Relaxed crystal structures

Cu64S (Fm-3m), no spin, relaxed in r2SCAN:
{"group": "Fm-3m", "cell": {"a": 14.466}, "sites": [["S", "4a", 0, 0, 0], ["Cu", "24e", 0.1474, 0, 0], ["Cu", "24e", 0.3746, 0, 0], ["Cu", "32f", 0.1266, 0.1266, 0.1266], ["Cu", "32f", 0.3752, 0.3752, 0.3752], ["Cu", "96j", 0, 0.2527, 0.1278], ["Cu", "48g", 0.1259, 0.25, 0.25]]}

Cu64O (Fm-3m), no spin, relaxed in r2SCAN:
{"group": "Fm-3m", "cell": {"a": 14.384}, "sites": [["O", "4a", 0, 0, 0], ["Cu", "24e", 0.137, 0, 0], ["Cu", "24e", 0.375, 0, 0], ["Cu", "32f", 0.1263, 0.1263, 0.1263], ["Cu", "32f", 0.3752, 0.3752, 0.3752], ["Cu", "96j", 0, 0.2512, 0.1262], ["Cu", "48g", 0.1254, 0.25, 0.25]]}

Cu7Ge (Fm-3m), relaxed in PBEsol:
{"group": "Fm-3m", "cell": {"a": 7.213}, "sites": [["Cu", "4a", 0, 0, 0], ["Cu", "24d", 0, 0.25, 0.25], ["Ge", "4b", 0.5, 0.5, 0.5]]}
